Relaxed surfaces of Ca2BeSi3 (P6/mmm)

Miller indices refer to the conventional cell with roughly a = 7.9 Å, c = 4.3 Å. A slab's termination, or an adsorbate's site, needn't be the most stable one. Unless it was free, the lattice is the bulk crystal's, which may come from another functional.

A (20-21) slab (8 Be, 16 Ca and 24 Si atoms), relaxed in r2SCAN:
48
Lattice="7.8625 0 0 3.9313 11.1058 0 0 0 24.1071" pbc="T T F"
Si 7.863 10.288 7.574
Si 2.011 4.673 7.661
Si 5.852 4.673 7.661
Be 3.931 10.216 7.82
Ca 1.964 1.497 7.943
Ca 5.899 1.497 7.943
Ca 3.931 6.938 7.911
Ca 7.863 6.938 7.966
Si 5.874 9.417 8.41
Si 9.851 9.417 8.41
Be 3.931 3.877 8.482
Si 7.863 3.866 8.542
Si 3.931 2.433 10.17
Be 7.863 2.382 10.204
Si 5.836 7.957 10.265
Si 9.889 7.957 10.265
Ca 1.985 4.841 10.725
Ca 5.878 4.841 10.725
Ca 3.931 10.41 10.721
Ca 7.863 10.38 10.723
Si 1.907 1.749 11.138
Si 5.955 1.749 11.138
Be 3.931 7.296 11.138
Si 7.863 7.207 11.224
Si 3.931 5.946 12.883
Si 1.907 0.298 12.97
Si 5.955 0.298 12.97
Be 7.863 5.857 12.969
Ca 7.863 2.743 13.386
Ca 3.931 2.773 13.384
Ca 5.916 8.312 13.382
Ca 9.809 8.312 13.382
Si 1.905 5.196 13.842
Si 5.957 5.196 13.842
Si 7.863 10.72 13.937
Be 3.931 10.771 13.903
Si 3.931 9.287 15.565
Be 7.863 9.275 15.625
Si 1.943 3.735 15.697
Si 5.919 3.735 15.697
Ca 3.931 6.215 16.141
Ca 1.964 0.55 16.164
Ca 5.899 0.55 16.164
Ca 7.863 6.215 16.196
Be 7.863 2.937 16.288
Si 5.942 8.48 16.446
Si 9.783 8.48 16.446
Si 3.931 2.865 16.534

A (0001) slab (6 Be, 12 Ca and 18 Si atoms), relaxed in r2SCAN with the first 12 atoms held:
36
Lattice="7.8625 0 0 -3.9313 6.8091 0 0 0 25.9869" pbc="T T F"
Ca 0 0 11.897
Ca 3.931 0 11.897
Ca -1.966 3.405 11.897
Ca 1.966 3.405 11.897
Si 2.032 1.173 14.09
Si 5.83 1.173 14.09
Si 0 2.347 14.09
Be 3.931 2.27 14.09
Be 0 4.539 14.09
Si 3.931 4.462 14.09
Si -1.899 5.636 14.09
Si 1.899 5.636 14.09
Ca 3.931 0 7.545
Ca -1.966 3.405 7.545
Ca 1.966 3.405 7.545
Ca 0 0 7.612
Si 2.032 1.173 9.704
Si 5.83 1.173 9.704
Si 0 2.347 9.704
Be 3.931 2.27 9.687
Be 0 4.539 9.687
Si 3.931 4.462 9.704
Si -1.899 5.636 9.704
Si 1.899 5.636 9.704
Ca 0 0 16.318
Ca 3.931 0 16.355
Ca -1.966 3.405 16.355
Ca 1.966 3.405 16.355
Si 2.005 1.158 18.508
Si 5.857 1.158 18.508
Si 0 2.315 18.508
Be 3.931 2.27 18.522
Be 0 4.539 18.522
Si 3.931 4.494 18.508
Si -1.926 5.651 18.508
Si 1.926 5.651 18.508

A (10-11) slab (6 Be, 12 Ca and 18 Si atoms), relaxed in r2SCAN:
36
Lattice="7.8625 0 0 3.9313 8.0999 0 0 0 26.0831" pbc="T T F"
Ca 5.905 5.589 7.656
Si 1.991 0.353 8.255
Si 5.848 0.406 8.294
Si 3.88 7.383 8.796
Be 7.866 7.448 8.791
Ca 3.911 2.335 9.301
Ca 7.889 2.333 9.357
Si 7.902 5.475 9.827
Be 3.932 5.443 9.903
Si 5.845 4.535 10.547
Si 9.911 4.5 10.501
Ca 5.91 7.584 11.203
Ca 9.806 7.577 11.199
Si 5.824 2.573 11.824
Si 2.032 2.598 11.861
Be 3.926 1.666 12.445
Si 7.862 1.589 12.46
Ca 3.933 4.752 13.042
Ca 7.875 4.752 13.042
Be 3.926 7.837 13.638
Si 7.862 7.914 13.623
Si 9.895 6.905 14.223
Si 5.824 6.931 14.259
Ca 1.943 1.926 14.885
Ca 5.91 1.919 14.88
Si 5.845 4.968 15.536
Si 9.911 5.004 15.582
Be 3.932 4.061 16.18
Si 7.902 4.028 16.256
Ca 7.889 7.17 16.726
Ca 3.911 7.168 16.782
Si 3.88 2.12 17.287
Be 7.866 2.055 17.293
Si 1.917 0.998 17.789
Si 5.922 1.051 17.829
Ca 5.905 3.914 18.427

A (11-21) slab (8 Be, 16 Ca and 24 Si atoms), relaxed in r2SCAN with the first 24 atoms held:
48
Lattice="9.0035 0 0 -1.2957 8.9098 0 0 0 25.3165" pbc="T T F"
Ca 5.57 1.235 10.438
Si 8.297 2.771 10.438
Be 6.639 4.205 10.438
Ca 0.421 5.69 10.438
Be 3.206 7.175 10.438
Si 1.548 8.61 10.438
Ca 2.137 2.471 11.901
Si 4.981 3.964 11.852
Si 3.206 5.499 11.852
Ca 5.991 6.926 11.901
Si 8.297 0.977 11.951
Si -0.227 8.352 11.951
Be 6.639 0.736 13.365
Si 4.981 2.171 13.365
Ca 7.708 3.706 13.365
Si 1.431 5.241 13.365
Be -0.227 6.676 13.365
Ca 2.558 8.161 13.365
Ca 0.421 0.486 14.829
Ca 4.275 4.941 14.829
Si 7.118 6.435 14.779
Si 5.343 7.97 14.779
Si 3.206 1.913 14.879
Si 1.431 3.448 14.879
Si 6.289 0.358 7.506
Ca 7.302 3.243 7.505
Si -0.551 6.275 7.506
Ca 2.158 7.693 7.505
Be 4.597 1.619 7.748
Be 0.941 4.782 7.748
Si 2.784 1.455 8.885
Si 1.039 2.964 8.885
Ca 3.834 4.432 8.937
Ca 7.67 8.866 8.891
Si 6.659 5.89 8.991
Si 4.87 7.437 8.991
Be 3.189 0.232 16.313
Be -0.23 3.189 16.313
Si 7.111 4.655 16.345
Si 3.583 7.707 16.345
Ca 5.99 1.712 16.426
Ca 0.832 6.174 16.426
Si 8.673 1.38 17.617
Si 0.118 8.782 17.617
Si 5.241 4.317 17.726
Si 3.518 5.808 17.726
Ca 6.403 7.402 17.731
Ca 2.478 2.865 17.761

A (0001) slab (12 Be, 24 Ca and 36 Si atoms), relaxed in r2SCAN:
72
Lattice="7.8625 0 0 0 13.6183 0 0 0 28.1803" pbc="T T F"
Ca 1.868 10.211 7.619
Ca 5.995 10.211 7.619
Ca 0 6.778 7.686
Ca 0 0.003 7.76
Be 3.931 2.279 9.58
Si 3.931 4.462 9.603
Si 3.931 9.143 9.562
Si 2.048 12.469 9.616
Si 5.814 12.469 9.616
Si 2.025 1.196 9.658
Si 5.837 1.196 9.658
Si 0 2.349 9.665
Be 0 4.553 9.684
Si 1.924 5.614 9.672
Si 5.938 5.614 9.672
Si 1.91 7.958 9.738
Si 5.953 7.958 9.738
Be 0 9.066 9.748
Be 3.931 11.338 9.674
Si 0 11.284 9.783
Ca 0 0.02 11.877
Ca 3.931 0.003 11.857
Ca 1.971 3.412 11.881
Ca 5.891 3.412 11.881
Ca 0 6.818 11.906
Ca 3.931 6.783 11.882
Ca 1.978 10.211 11.88
Ca 5.884 10.211 11.88
Be 3.931 11.35 14.048
Si 2.037 1.175 14.059
Si 5.825 1.175 14.059
Si 0 2.345 14.086
Be 3.931 2.273 14.108
Be 0 4.541 14.132
Si 3.931 4.467 14.068
Si 1.897 5.638 14.096
Si 5.965 5.638 14.096
Si 1.894 7.984 14.122
Si 5.968 7.984 14.122
Be 0 9.082 14.072
Si 3.931 9.154 14.095
Si 0 11.276 14.113
Si 2.034 12.447 14.084
Si 5.828 12.447 14.084
Ca 3.931 0.009 16.274
Ca 1.953 3.401 16.3
Ca 5.91 3.401 16.3
Ca 0 6.812 16.324
Ca 3.931 6.829 16.303
Ca 1.96 10.221 16.299
Ca 5.902 10.221 16.299
Ca 0 13.592 16.298
Si 2.022 1.149 18.443
Si 5.841 1.149 18.443
Be 3.931 2.257 18.432
Si 3.931 4.475 18.398
Be 0 4.529 18.506
Si 1.906 8.005 18.523
Si 5.956 8.005 18.523
Si 3.931 9.158 18.516
Be 3.931 11.363 18.497
Si 2.007 12.423 18.508
Si 5.856 12.423 18.508
Si 0 2.334 18.618
Si 1.883 5.66 18.564
Si 5.98 5.66 18.564
Be 0 9.088 18.6
Si 0 11.272 18.577
Ca 3.931 6.812 20.421
Ca 3.931 13.587 20.495
Ca 2.063 3.402 20.562
Ca 5.799 3.402 20.562
